Relaxed surfaces of Zr3GeO (Cmcm)

Miller indices refer to the conventional cell with roughly a = 3.5 Å, b = 11.1 Å, c = 8.6 Å. A slab's termination, or an adsorbate's site, needn't be the most stable one. Unless it was free, the lattice is the bulk crystal's, which may come from another functional.

A (130) slab with H added as an adsorbate (8 Ge, 1 H, 8 O and 24 Zr atoms), relaxed in r2SCAN with the first 20 atoms held:
41
Lattice="7.6773 0 0 0 8.5525 0 0 0 23.8918" pbc="T T F"
Ge 2.047 6.414 6.125
Zr 7.432 4.798 6.676
Zr 4.715 6.414 6.656
Zr 7.432 8.031 6.676
O 5.13 0.006 6.864
O 5.13 4.271 6.864
Ge 0.655 2.138 6.995
Zr 2.898 0.463 7.212
Zr 2.898 3.813 7.212
Zr 5.597 2.138 7.357
Ge 7.218 6.414 8.791
Zr 2.289 6.414 8.962
Zr 5.043 4.726 9.231
Zr 5.043 8.103 9.231
O 2.737 0.017 9.436
O 2.737 4.259 9.436
Zr 0.473 0.497 9.569
Zr 0.473 3.779 9.569
Zr 3.266 2.138 9.923
Ge 5.988 2.138 10.01
Ge 4.761 6.414 11.379
Zr 7.485 6.414 11.471
Zr 2.599 4.77 11.817
Zr 2.599 8.058 11.817
O 0.323 4.295 11.963
O 0.323 8.534 11.963
Zr 5.692 0.457 12.165
Zr 5.692 3.819 12.165
Zr 0.774 2.138 12.396
Ge 3.512 2.138 12.601
Zr 5.119 6.414 14.033
Zr 0.157 4.722 14.186
Zr 0.157 8.106 14.186
Ge 2.376 6.414 14.372
O 5.603 4.298 14.525
O 5.603 8.53 14.525
Zr 3.29 0.507 14.728
Zr 3.29 3.769 14.728
Zr 5.993 2.138 14.75
Ge 0.968 2.138 15.234
H 4.156 2.138 15.748

A (130) slab with H added as an adsorbate (8 Ge, 1 H, 8 O and 24 Zr atoms), relaxed in r2SCAN with the first 20 atoms held:
41
Lattice="7.6773 0 0 0 8.5525 0 0 0 23.8918" pbc="T T F"
Ge 2.047 6.414 6.125
Zr 7.432 4.798 6.676
Zr 4.715 6.414 6.656
Zr 7.432 8.031 6.676
O 5.13 0.006 6.864
O 5.13 4.271 6.864
Ge 0.655 2.138 6.995
Zr 2.898 0.463 7.212
Zr 2.898 3.813 7.212
Zr 5.597 2.138 7.357
Ge 7.218 6.414 8.791
Zr 2.289 6.414 8.962
Zr 5.043 4.726 9.231
Zr 5.043 8.103 9.231
O 2.737 0.017 9.436
O 2.737 4.259 9.436
Zr 0.473 0.497 9.569
Zr 0.473 3.779 9.569
Zr 3.266 2.138 9.923
Ge 5.988 2.138 10.01
Ge 4.775 6.414 11.399
Zr 7.493 6.415 11.475
Zr 2.613 4.769 11.817
Zr 2.613 8.06 11.817
O 0.355 4.295 11.963
O 0.355 8.534 11.962
Zr 5.722 0.454 12.165
Zr 5.722 3.823 12.165
Zr 0.794 2.138 12.396
Ge 3.532 2.138 12.586
Zr 5.206 6.414 14.061
Zr 0.226 4.768 14.186
Zr 0.225 8.061 14.186
Ge 2.48 6.414 14.403
O 5.617 0.041 14.504
O 5.616 4.235 14.504
Zr 3.347 0.524 14.703
Zr 6.086 2.138 14.745
Zr 3.347 3.752 14.703
H 7.033 6.414 15.123
Ge 1.066 2.138 15.252

A (130) slab with N added as an adsorbate (8 Ge, 1 N, 8 O and 24 Zr atoms), relaxed in r2SCAN with the first 20 atoms held:
41
Lattice="7.6773 0 0 0 8.5525 0 0 0 23.8918" pbc="T T F"
Ge 2.047 6.414 6.125
Zr 7.432 4.798 6.676
Zr 4.715 6.414 6.656
Zr 7.432 8.031 6.676
O 5.13 0.006 6.864
O 5.13 4.271 6.864
Ge 0.655 2.138 6.995
Zr 2.898 0.463 7.212
Zr 2.898 3.813 7.212
Zr 5.597 2.138 7.357
Ge 7.218 6.414 8.791
Zr 2.289 6.414 8.962
Zr 5.043 4.726 9.231
Zr 5.043 8.103 9.231
O 2.737 0.017 9.436
O 2.737 4.259 9.436
Zr 0.473 0.497 9.569
Zr 0.473 3.779 9.569
Zr 3.266 2.138 9.923
Ge 5.988 2.138 10.01
Ge 4.773 6.414 11.391
Zr 7.476 6.414 11.46
Zr 2.603 4.786 11.82
Zr 2.603 8.043 11.82
O 0.332 4.299 11.953
O 0.332 8.531 11.953
Zr 5.68 0.477 12.189
Zr 5.68 3.799 12.189
Zr 0.746 2.138 12.38
Ge 3.471 2.138 12.58
Zr 5.202 6.415 14.032
Zr 0.248 4.748 14.164
Zr 0.248 8.081 14.163
Ge 2.482 6.415 14.433
O 5.746 4.311 14.465
O 5.746 8.518 14.465
Zr 3.367 0.588 14.793
Zr 3.367 3.689 14.793
Zr 6.085 2.138 14.857
Ge 1.031 2.139 15.205
N 4.286 2.138 15.792

A (130) slab with N added as an adsorbate (8 Ge, 1 N, 8 O and 24 Zr atoms), relaxed in r2SCAN with the first 20 atoms held:
41
Lattice="7.6773 0 0 0 8.5525 0 0 0 23.8918" pbc="T T F"
Ge 2.047 6.414 6.125
Zr 7.432 4.798 6.676
Zr 4.715 6.414 6.656
Zr 7.432 8.031 6.676
O 5.13 0.006 6.864
O 5.13 4.271 6.864
Ge 0.655 2.138 6.995
Zr 2.898 0.463 7.212
Zr 2.898 3.813 7.212
Zr 5.597 2.138 7.357
Ge 7.218 6.414 8.791
Zr 2.289 6.414 8.962
Zr 5.043 4.726 9.231
Zr 5.043 8.103 9.231
O 2.737 0.017 9.436
O 2.737 4.259 9.436
Zr 0.473 0.497 9.569
Zr 0.473 3.779 9.569
Zr 3.266 2.138 9.923
Ge 5.988 2.138 10.01
Ge 4.772 6.415 11.401
Zr 7.508 6.415 11.479
Zr 2.607 4.75 11.813
Zr 2.607 8.079 11.813
O 0.349 4.285 11.975
O 0.349 8.544 11.975
Zr 5.726 0.451 12.166
Zr 5.726 3.826 12.166
Zr 0.789 2.138 12.441
Ge 3.525 2.138 12.576
Zr 5.254 6.415 14.113
Zr 0.207 4.813 14.305
Ge 2.515 6.414 14.317
Zr 0.207 8.016 14.305
O 5.551 0.112 14.479
O 5.551 4.165 14.478
Zr 3.346 0.522 14.697
Zr 3.346 3.754 14.697
Zr 6.074 2.139 14.776
N 7.011 6.414 15.21
Ge 1.057 2.138 15.285

A (130) slab (6 Ge, 6 O and 18 Zr atoms), relaxed in RPBE:
30
Lattice="7.7508 0 0 0 8.6305 0 0 0 21.3852" pbc="T T F"
Ge 2.061 6.473 7.336
Zr 7.471 4.852 7.955
Zr 4.743 6.473 7.977
Zr 7.471 8.094 7.955
O 5.154 0.02 8.136
O 5.154 4.296 8.136
Ge 0.626 2.158 8.183
Zr 2.909 0.481 8.464
Zr 2.909 3.835 8.464
Zr 5.618 2.158 8.632
Ge 7.253 6.473 10.095
Zr 2.275 6.473 10.171
Zr 5.086 4.808 10.613
Zr 5.086 8.138 10.613
O 2.792 0 10.693
O 2.792 4.315 10.693
Zr 0.498 0.493 10.772
Zr 0.498 3.823 10.772
Zr 3.308 2.158 11.214
Ge 6.081 2.158 11.29
Zr 7.716 6.473 12.753
Zr 2.674 4.796 12.921
Zr 2.674 8.15 12.921
O 0.429 4.335 13.249
Ge 4.957 6.473 13.203
O 0.429 8.611 13.249
Zr 5.863 0.536 13.43
Zr 0.84 2.158 13.409
Zr 5.863 3.779 13.43
Ge 3.523 2.158 14.049

A (130) slab with H added as an adsorbate (6 Ge, 1 H, 6 O and 18 Zr atoms), relaxed in RPBE with the first 16 atoms held:
31
Lattice="7.7508 0 0 0 8.6305 0 0 0 21.3852" pbc="T T F"
Ge 2.061 6.473 6.086
Zr 7.471 4.852 6.705
Zr 4.743 6.473 6.727
Zr 7.471 8.094 6.705
O 5.154 0.02 6.886
Ge 0.626 2.158 6.933
O 5.154 4.296 6.886
Zr 2.909 0.481 7.214
Zr 2.909 3.835 7.214
Zr 5.618 2.158 7.382
Ge 7.253 6.473 8.845
Zr 2.275 6.473 8.921
O 2.792 0 9.443
O 2.792 4.315 9.443
Zr 5.086 4.808 9.363
Zr 5.086 8.138 9.363
Zr 0.489 0.492 9.538
Zr 0.489 3.823 9.538
Zr 3.313 2.158 9.944
Ge 6.069 2.158 10.046
Zr 7.697 6.473 11.504
Zr 2.667 4.778 11.677
Zr 2.667 8.167 11.677
Ge 4.928 6.473 11.935
O 0.422 4.351 12.005
O 0.422 8.594 12.005
Zr 5.849 0.518 12.199
Zr 0.818 2.158 12.191
Zr 5.849 3.797 12.199
Ge 3.482 2.158 12.777
H 6.717 2.158 13.201

A (130) slab with H added as an adsorbate (6 Ge, 1 H, 6 O and 18 Zr atoms), relaxed in RPBE with the first 16 atoms held:
31
Lattice="7.7508 0 0 0 8.6305 0 0 0 21.3852" pbc="T T F"
Ge 2.061 6.473 6.086
Zr 7.471 4.852 6.705
Zr 4.743 6.473 6.727
Zr 7.471 8.094 6.705
O 5.154 0.02 6.886
Ge 0.626 2.158 6.933
O 5.154 4.296 6.886
Zr 2.909 0.481 7.214
Zr 2.909 3.835 7.214
Zr 5.618 2.158 7.382
Ge 7.253 6.473 8.845
Zr 2.275 6.473 8.921
O 2.792 0 9.443
O 2.792 4.315 9.443
Zr 5.086 4.808 9.363
Zr 5.086 8.138 9.363
Zr 0.497 0.493 9.528
Zr 0.497 3.822 9.528
Zr 3.316 2.158 9.934
Ge 6.075 2.158 10.029
Zr 0.004 6.473 11.519
Zr 2.708 4.83 11.677
Zr 2.708 8.116 11.677
O 0.413 0.035 11.953
O 0.413 4.281 11.953
Ge 5.011 6.473 11.953
Zr 5.873 0.538 12.169
Zr 0.878 2.158 12.165
Zr 5.873 3.777 12.169
H 1.833 6.473 12.639
Ge 3.548 2.158 12.787

A (130) slab with OH added as an adsorbate (6 Ge, 1 H, 7 O and 18 Zr atoms), relaxed in RPBE with the first 16 atoms held:
32
Lattice="7.7508 0 0 0 8.6305 0 0 0 21.3852" pbc="T T F"
Ge 2.061 6.473 6.086
Zr 7.471 4.852 6.705
Zr 4.743 6.473 6.727
Zr 7.471 8.094 6.705
O 5.154 0.02 6.886
Ge 0.626 2.158 6.933
O 5.154 4.296 6.886
Zr 2.909 0.481 7.214
Zr 2.909 3.835 7.214
Zr 5.618 2.158 7.382
Ge 7.253 6.473 8.845
Zr 2.275 6.473 8.921
O 2.792 0 9.443
O 2.792 4.315 9.443
Zr 5.086 4.808 9.363
Zr 5.086 8.138 9.363
Zr 0.494 0.496 9.539
Zr 0.494 3.82 9.539
Zr 3.319 2.158 9.943
Ge 6.071 2.157 10.047
Zr 7.725 6.473 11.501
Zr 2.693 4.792 11.675
Zr 2.693 8.154 11.675
Ge 4.963 6.472 11.949
O 0.46 4.351 11.987
O 0.46 8.595 11.986
Zr 5.851 0.522 12.195
Zr 0.855 2.157 12.213
Zr 5.851 3.791 12.194
Ge 3.474 2.157 12.778
O 6.814 2.156 13.569
H 6.676 2.163 14.529

A (130) slab with OH added as an adsorbate (6 Ge, 1 H, 7 O and 18 Zr atoms), relaxed in RPBE with the first 16 atoms held:
32
Lattice="7.7508 0 0 0 8.6305 0 0 0 21.3852" pbc="T T F"
Ge 2.061 6.473 6.086
Zr 7.471 4.852 6.705
Zr 4.743 6.473 6.727
Zr 7.471 8.094 6.705
O 5.154 0.02 6.886
Ge 0.626 2.158 6.933
O 5.154 4.296 6.886
Zr 2.909 0.481 7.214
Zr 2.909 3.835 7.214
Zr 5.618 2.158 7.382
Ge 7.253 6.473 8.845
Zr 2.275 6.473 8.921
O 2.792 0 9.443
O 2.792 4.315 9.443
Zr 5.086 4.808 9.363
Zr 5.086 8.138 9.363
Zr 0.494 0.491 9.526
Zr 0.494 3.823 9.525
Zr 3.308 2.158 9.94
Ge 6.072 2.157 10.025
Zr 0.004 6.473 11.534
Zr 2.723 4.832 11.689
Zr 2.723 8.114 11.689
O 0.395 0.053 11.937
O 0.394 4.262 11.937
Ge 5.037 6.473 11.936
Zr 5.866 0.542 12.163
Zr 0.877 2.158 12.164
Zr 5.865 3.773 12.163
Ge 3.54 2.156 12.802
O 1.776 6.473 12.994
H 1.786 6.472 13.965

A (130) slab with Zr6O2 beyond the crystal's formula (18 Ge, 20 O and 60 Zr atoms), relaxed in r2SCAN:
98
Lattice="8.5525 0 0 0 15.3547 0 0 0 26.4487" pbc="T T F"
Ge 6.414 13.32 7.354
Zr 6.414 10.617 7.862
Zr 4.803 0.294 7.953
Zr 8.026 0.294 7.953
Zr 6.414 3.021 8.034
Zr 4.764 7.937 7.958
Zr 8.065 7.937 7.958
O 0.022 2.559 8.143
O 4.254 2.559 8.143
O 4.281 10.193 8.09
O 8.548 10.193 8.09
Ge 2.138 7.046 8.167
Ge 2.138 14.677 8.265
Zr 0.45 12.445 8.409
Zr 3.826 12.445 8.409
Zr 0.608 4.726 8.569
Zr 3.669 4.726 8.569
Zr 2.138 9.748 8.564
Zr 2.138 2.047 8.664
Ge 6.414 8.14 10.047
Ge 6.414 0.461 10.087
Zr 6.414 5.4 10.058
Zr 6.414 13.061 10.171
Zr 4.713 10.298 10.441
Zr 8.116 10.298 10.441
Zr 4.729 2.641 10.529
Zr 8.1 2.641 10.529
O 0.028 12.618 10.621
O 4.249 12.618 10.621
O 0.02 4.956 10.722
O 4.256 4.956 10.722
Zr 0.497 7.206 10.798
Zr 3.779 7.206 10.798
Zr 0.475 14.895 10.819
Zr 3.801 14.895 10.819
Zr 2.138 12.084 11.094
Zr 2.138 4.375 11.22
Ge 2.138 9.361 11.248
Ge 2.138 1.651 11.336
Ge 6.414 10.565 12.56
Ge 6.414 2.857 12.683
Zr 6.414 0.135 12.797
Zr 6.414 7.823 12.766
Zr 4.744 12.745 12.95
Zr 8.085 12.745 12.95
Zr 4.766 5.074 12.99
Zr 8.063 5.074 12.99
O 0 7.364 13.224
O 4.276 7.364 13.224
O 0 15.041 13.224
O 4.276 15.041 13.224
Zr 0.467 1.982 13.499
Zr 3.809 1.982 13.499
Zr 0.49 9.653 13.458
Zr 3.786 9.653 13.458
Zr 2.138 6.905 13.683
Zr 2.138 14.593 13.652
Ge 2.138 11.87 13.766
Ge 2.138 4.162 13.889
Ge 6.414 13.076 15.113
Ge 6.414 5.367 15.201
Zr 6.414 10.352 15.229
Zr 6.414 2.643 15.355
Zr 4.752 15.187 15.629
Zr 8.077 15.187 15.629
Zr 4.773 7.521 15.651
Zr 8.055 7.521 15.651
O 4.297 9.771 15.726
O 8.532 9.771 15.726
O 4.304 2.109 15.828
O 8.525 2.109 15.828
Zr 0.452 12.086 15.919
Zr 3.824 12.086 15.919
Zr 0.436 4.43 16.007
Zr 3.84 4.43 16.007
Zr 2.138 1.666 16.278
Ge 2.138 6.587 16.402
Zr 2.138 9.328 16.391
Ge 2.138 14.267 16.362
Zr 6.414 12.68 17.785
Zr 6.414 4.98 17.884
Zr 4.884 10.001 17.879
Zr 7.945 10.001 17.879
Zr 4.726 2.282 18.04
Zr 8.103 2.282 18.04
Ge 6.414 0.05 18.184
Ge 6.414 7.681 18.282
O 4.299 12.168 18.306
O 8.53 12.168 18.306
O 0.004 4.534 18.359
O 4.272 4.534 18.359
Zr 2.138 11.706 18.415
Zr 0.488 6.791 18.491
Zr 3.788 6.791 18.491
Zr 0.526 14.433 18.496
Zr 3.75 14.433 18.496
Zr 2.138 4.11 18.586
Ge 2.138 1.407 19.095

A (130) slab with Ge2Zr6 beyond the crystal's formula (20 Ge, 18 O and 60 Zr atoms), relaxed in r2SCAN:
98
Lattice="8.5525 0 0 0 15.3547 0 0 0 26.4487" pbc="T T F"
Ge 6.356 5.583 7.349
Ge 6.413 13.279 7.357
Zr 8.015 7.781 7.817
Zr 4.816 0.224 7.936
Zr 8.041 0.216 7.946
Zr 6.418 2.917 7.895
Zr 4.773 7.922 7.959
Zr 6.485 10.58 7.964
O 0.013 2.515 8.104
O 4.27 2.524 8.114
O 4.274 10.206 8.129
Ge 2.137 6.989 8.285
Ge 2.177 14.676 8.297
Zr 0.441 4.75 8.437
Zr 3.812 4.751 8.435
Zr 3.882 12.411 8.426
Zr 0.469 12.487 8.421
Zr 2.143 2.061 8.614
Zr 2.134 9.753 8.645
Ge 6.473 8.181 10.018
Ge 6.42 0.447 10.074
Zr 6.416 5.409 10.164
Zr 6.421 13.046 10.189
Zr 4.724 2.614 10.476
Zr 8.117 2.619 10.475
Zr 4.7 10.289 10.486
Zr 8.135 10.355 10.546
O 0.019 4.931 10.643
O 4.254 4.925 10.633
O 0.019 12.624 10.684
O 4.255 12.603 10.659
Zr 0.5 7.21 10.81
Zr 3.797 7.204 10.823
Zr 0.491 14.881 10.82
Zr 3.798 14.882 10.82
Zr 2.139 4.408 11.128
Zr 2.132 12.082 11.127
Ge 2.146 1.676 11.28
Ge 2.146 9.343 11.314
Ge 6.419 2.88 12.624
Ge 6.399 10.549 12.644
Zr 6.411 0.142 12.788
Zr 6.414 7.812 12.776
Zr 4.75 5.076 12.962
Zr 8.093 5.078 12.966
Zr 4.746 12.748 12.984
Zr 8.075 12.757 12.997
O 0 7.364 13.224
O 4.276 7.364 13.224
O 0 15.041 13.224
O 4.276 15.041 13.224
Zr 0.478 1.97 13.451
Zr 3.806 1.98 13.464
Zr 0.459 9.649 13.483
Zr 3.803 9.651 13.486
Zr 2.138 6.915 13.673
Zr 2.141 14.586 13.661
Ge 2.153 4.178 13.805
Ge 2.134 11.847 13.824
Ge 6.407 5.384 15.135
Ge 6.406 13.051 15.169
Zr 6.42 2.645 15.322
Zr 6.413 10.319 15.32
Zr 4.755 7.523 15.626
Zr 8.053 7.517 15.639
Zr 4.755 15.2 15.629
Zr 8.062 15.201 15.629
O 4.298 2.125 15.79
O 8.533 2.104 15.764
O 4.299 9.802 15.816
O 8.534 9.796 15.806
Zr 0.418 4.372 15.903
Zr 3.852 4.438 15.963
Zr 0.435 12.109 15.974
Zr 3.829 12.113 15.972
Zr 2.131 1.682 16.26
Zr 2.136 9.319 16.284
Ge 2.08 6.546 16.431
Ge 2.133 14.28 16.375
Zr 6.418 4.975 17.804
Zr 6.409 12.667 17.835
Zr 8.083 2.241 18.027
Zr 4.671 2.317 18.023
Zr 4.741 9.976 18.014
Zr 8.111 9.977 18.012
Ge 6.376 0.052 18.152
Ge 6.415 7.738 18.164
O 4.278 4.521 18.32
O 4.283 12.204 18.335
O 8.54 12.213 18.345
Zr 2.067 4.147 18.485
Zr 3.779 6.806 18.489
Zr 0.512 14.511 18.503
Zr 3.737 14.504 18.513
Zr 0.537 6.946 18.632
Zr 2.134 11.81 18.553
Ge 2.14 1.448 19.091
Ge 2.196 9.144 19.1

A (130) slab with GeZrO beyond the crystal's formula (20 Ge, 20 O and 58 Zr atoms), relaxed in r2SCAN:
98
Lattice="8.5525 0 0 0 15.3547 0 0 0 26.4487" pbc="T T F"
Ge 6.414 5.674 7.4
Ge 6.414 13.422 7.435
Zr 4.784 0.25 7.94
Zr 8.044 0.25 7.94
Zr 6.414 2.965 7.887
Zr 4.761 8.018 8.033
Zr 8.068 8.018 8.033
O 0.001 2.527 8.119
O 4.275 2.527 8.119
Ge 2.138 6.976 8.249
O 0.128 10.157 8.191
O 4.148 10.157 8.191
Ge 2.138 14.565 8.284
Zr 0.452 4.76 8.449
Zr 3.825 4.76 8.449
Zr 0.342 12.344 8.393
Zr 3.934 12.344 8.393
Zr 2.138 2.034 8.647
Zr 2.138 9.694 8.685
Ge 6.414 0.441 10.084
Ge 6.414 8.057 10.143
Zr 6.414 5.344 10.215
Zr 6.414 13.054 10.208
Zr 4.751 10.249 10.419
Zr 8.078 10.249 10.419
Zr 4.715 2.601 10.477
Zr 8.114 2.601 10.477
O 0.01 12.583 10.622
O 4.266 12.583 10.622
O 0.026 4.922 10.661
O 4.25 4.922 10.661
Zr 0.494 7.198 10.834
Zr 3.782 7.198 10.834
Zr 0.49 14.861 10.808
Zr 3.787 14.861 10.808
Zr 2.138 12.061 11.082
Zr 2.138 4.382 11.161
Ge 2.138 1.651 11.318
Ge 2.138 9.342 11.327
Ge 6.414 2.869 12.641
Ge 6.414 10.562 12.595
Zr 6.414 0.139 12.797
Zr 6.414 7.805 12.817
Zr 4.738 5.055 12.982
Zr 8.091 5.055 12.982
Zr 4.74 12.74 12.957
Zr 8.089 12.74 12.957
O 0 7.364 13.224
O 4.276 7.364 13.224
O 0 15.041 13.224
O 4.276 15.041 13.224
Zr 0.464 1.987 13.492
Zr 3.813 1.987 13.492
Zr 0.462 9.672 13.466
Zr 3.814 9.672 13.466
Zr 2.138 6.923 13.632
Zr 2.138 14.589 13.652
Ge 2.138 11.858 13.808
Ge 2.138 4.165 13.854
Ge 6.414 5.385 15.122
Ge 6.414 13.076 15.131
Zr 6.414 10.345 15.287
Zr 6.414 2.667 15.367
Zr 4.77 7.53 15.615
Zr 8.059 7.53 15.615
Zr 4.766 15.221 15.641
Zr 8.063 15.221 15.641
O 4.287 2.144 15.827
O 8.542 2.144 15.827
O 4.302 9.806 15.788
O 8.526 9.806 15.788
Zr 0.475 4.478 16.03
Zr 3.802 4.478 16.03
Zr 0.438 12.126 15.971
Zr 3.838 12.126 15.971
Zr 2.138 1.673 16.24
Zr 2.138 9.384 16.234
Ge 2.138 6.671 16.306
Ge 2.138 14.286 16.365
Zr 6.414 5.033 17.764
Zr 6.414 12.693 17.802
Zr 4.728 9.967 18
Zr 8.101 9.967 18
Zr 4.618 2.384 18.056
Zr 8.21 2.384 18.056
Ge 6.414 0.163 18.165
Ge 6.414 7.751 18.2
O 4.404 4.57 18.258
O 8.424 4.57 18.258
O 4.277 12.2 18.33
O 8.551 12.2 18.33
Zr 0.485 6.709 18.415
Zr 3.791 6.709 18.415
Zr 0.508 14.477 18.509
Zr 3.768 14.477 18.509
Zr 2.138 11.762 18.562
Ge 2.138 1.306 19.013
Ge 2.138 9.053 19.049

A (130) slab with GeZrO beyond the crystal's formula (20 Ge, 20 O and 58 Zr atoms), relaxed in r2SCAN:
98
Lattice="8.5525 0 0 0 15.3547 0 0 0 26.4487" pbc="T T F"
Ge 6.248 5.512 7.383
Ge 6.403 13.23 7.391
Zr 4.796 0.195 7.94
Zr 8.027 0.212 7.942
Zr 6.398 2.896 7.864
Zr 4.723 7.866 7.989
Zr 6.527 10.564 7.966
O 0.003 2.52 8.084
O 4.263 2.468 8.118
O 4.279 10.155 8.147
O 0.078 10.4 8.229
Ge 2.17 14.668 8.242
Zr 0.433 4.736 8.396
Zr 3.809 4.696 8.436
Ge 2.157 6.94 8.399
Zr 3.846 12.378 8.455
Zr 0.485 12.504 8.506
Zr 2.12 2.036 8.602
Zr 2.092 9.712 8.651
Ge 6.509 8.086 9.98
Ge 6.415 0.435 10.073
Zr 6.393 5.331 10.196
Zr 6.422 13.04 10.218
Zr 4.705 2.582 10.466
Zr 8.115 2.612 10.451
Zr 4.747 10.232 10.469
Zr 8.116 10.306 10.533
O 4.238 4.892 10.639
O 8.548 4.941 10.604
O 0.039 12.608 10.697
O 4.262 12.577 10.661
Zr 0.52 7.193 10.794
Zr 3.824 7.192 10.841
Zr 0.49 14.88 10.835
Zr 3.788 14.857 10.821
Zr 2.114 4.402 11.119
Zr 2.156 12.053 11.177
Ge 2.143 1.669 11.273
Ge 2.138 9.332 11.311
Ge 6.409 2.891 12.59
Ge 6.416 10.551 12.644
Zr 6.407 0.143 12.784
Zr 6.412 7.824 12.763
Zr 4.734 5.071 12.967
Zr 8.078 5.087 12.954
Zr 4.757 12.747 12.987
Zr 8.08 12.755 13.005
O 0 7.364 13.224
O 4.276 7.364 13.224
O 0 15.041 13.224
O 4.276 15.041 13.224
Zr 0.472 1.973 13.443
Zr 3.796 1.981 13.461
Zr 0.474 9.64 13.495
Zr 3.819 9.657 13.482
Zr 2.14 6.903 13.686
Zr 2.145 14.584 13.665
Ge 2.136 4.176 13.805
Ge 2.143 11.836 13.859
Ge 6.415 5.395 15.138
Ge 6.409 13.059 15.175
Zr 6.397 2.674 15.272
Zr 6.438 10.325 15.33
Zr 4.728 7.535 15.608
Zr 4.764 15.225 15.627
Zr 8.062 15.202 15.614
Zr 8.033 7.535 15.655
O 8.513 2.119 15.752
O 4.29 2.151 15.788
O 0.004 9.786 15.845
O 4.314 9.836 15.809
Zr 0.437 4.422 15.916
Zr 3.805 4.496 15.979
Zr 0.437 12.115 15.998
Zr 3.848 12.145 15.982
Zr 2.13 1.688 16.231
Zr 2.159 9.396 16.252
Ge 2.137 14.293 16.375
Ge 2.044 6.641 16.469
Zr 6.461 5.015 17.798
Zr 6.432 12.691 17.847
Zr 8.068 2.224 17.943
Zr 4.707 2.349 17.993
Ge 6.395 7.788 18.05
Zr 4.743 10.031 18.013
Zr 8.12 9.991 18.052
Ge 6.383 0.059 18.206
O 8.474 4.327 18.22
O 4.273 4.572 18.302
O 4.29 12.26 18.331
O 8.549 12.208 18.365
Zr 2.025 4.163 18.482
Zr 3.829 6.861 18.46
Zr 0.526 14.516 18.506
Zr 3.757 14.533 18.508
Zr 2.155 11.832 18.585
Ge 2.15 1.498 19.057
Ge 2.305 9.216 19.066
